Relaxed crystal structures

PrIrSn2 (Immm), relaxed in r2SCAN:
{"group": "Immm", "cell": {"a": 4.637, "b": 9.639, "c": 17.243}, "sites": [["Pr", "4g", 0, 0.2339, 0], ["Pr", "4i", 0, 0, 0.2083], ["Ir", "8l", 0, 0.2505, 0.3538], ["Sn", "4i", 0, 0, 0.4166], ["Sn", "4j", 0.5, 0, 0.081], ["Sn", "8l", 0, 0.3389, 0.1992]]}

Sr4IrZn3 (Pm), relaxed in r2SCAN:
{"group": "Pm", "cell": {"a": 8.649, "b": 4.41, "c": 6.194, "beta": 88.39}, "sites": [["Sr", "1a", 0.18, 0, 0.11], ["Sr", "1a", 0.7025, 0, 0.3957], ["Sr", "1b", 0.8515, 0.5, 0.8698], ["Sr", "1b", 0.3101, 0.5, 0.6119], ["Ir", "1a", 0.0359, 0, 0.5841], ["Zn", "1a", 0.5421, 0, 0.9088], ["Zn", "1b", 0.9841, 0.5, 0.3996], ["Zn", "1b", 0.4896, 0.5, 0.0874]]}

La6Ir3Pd (P21/m), relaxed in r2SCAN:
{"group": "P2_1/m", "cell": {"a": 12.115, "b": 4.239, "c": 12.211, "beta": 110.13}, "sites": [["La", "2e", 0.0496, 0.25, 0.3887], ["La", "2e", 0.2342, 0.25, 0.7734], ["La", "2e", 0.4056, 0.25, 0.5691], ["La", "2e", 0.4434, 0.25, 0.103], ["La", "2e", 0.74, 0.25, 0.7295], ["La", "2e", 0.9036, 0.25, 0.0543], ["Ir", "2e", 0.4213, 0.25, 0.3396], ["Ir", "2e", 0.6697, 0.25, 0.0564], ["Ir", "2e", 0.9964, 0.25, 0.7902], ["Pd", "2e", 0.8074, 0.25, 0.4404]]}

La6Ir3Pd (Amm2), relaxed in r2SCAN:
{"group": "Amm2", "cell": {"a": 4.193, "b": 11.114, "c": 11.317}, "sites": [["La", "4d", 0, 0.2488, 0], ["La", "2b", 0.5, 0, 0.3935], ["La", "2b", 0.5, 0, 0.0864], ["La", "4e", 0.5, 0.3367, 0.2555], ["Pd", "2a", 0, 0, 0.6175], ["Ir", "2a", 0, 0, 0.8953], ["Ir", "4d", 0, 0.1444, 0.2532]]}

Sc5Ir4Ag (P4/mmm), relaxed in r2SCAN:
{"group": "P4/mmm", "cell": {"a": 3.178, "c": 17.047}, "sites": [["Sc", "1a", 0, 0, 0], ["Sc", "2g", 0, 0, 0.1919], ["Sc", "2g", 0, 0, 0.3847], ["Ir", "2h", 0.5, 0.5, 0.0963], ["Ir", "2h", 0.5, 0.5, 0.2908], ["Ag", "1d", 0.5, 0.5, 0.5]]}
